Relaxed structures: P-3m1 MgI2(0001) on Fm-3m Rb2SnCl6(111)

3 cells of MgI2(0001) on 1 of Rb2SnCl6(111), with [01-10] along [10-1]; the film is strained by −1.5% and −1.5% in the plane and +1.0% along its normal. The learned potential PET-MAD placed the film on the substrate, for up to three pairs of terminations. DFT then relaxed up to 6 Å on each side of the interface, with the rest of the substrate held and the rest of the film rigid, and the same atoms of each slab alone.

The strained slab of P-3m1 MgI2(0001) alone (18 I and 9 Mg atoms), relaxed in r2SCAN+rVV10:
27
Lattice="7.087 0 0 -3.5435 6.1376 0 0 0 30.24" pbc="T T F"
I 0.103 0.077 6.551
I 3.646 2.123 6.551
I 0.103 4.169 6.551
Mg 4.828 0.078 8.229
Mg 1.285 2.124 8.229
Mg -2.259 4.17 8.229
I 2.466 0.077 9.911
I -1.078 2.123 9.911
I 2.466 4.169 9.911
I 0.104 0.079 13.436
I 3.647 2.124 13.436
I 0.104 4.17 13.436
Mg 4.829 0.08 15.123
Mg 1.285 2.126 15.123
Mg -2.258 4.172 15.123
I 2.466 0.079 16.809
I -1.077 2.125 16.809
I 2.466 4.17 16.809
I 0.1 0.073 20.334
I 3.644 2.119 20.334
I 0.101 4.165 20.334
Mg 4.825 0.073 22.014
Mg 1.281 2.119 22.014
Mg -2.262 4.165 22.014
I 2.464 0.073 23.689
I -1.079 2.119 23.689
I 2.464 4.165 23.689
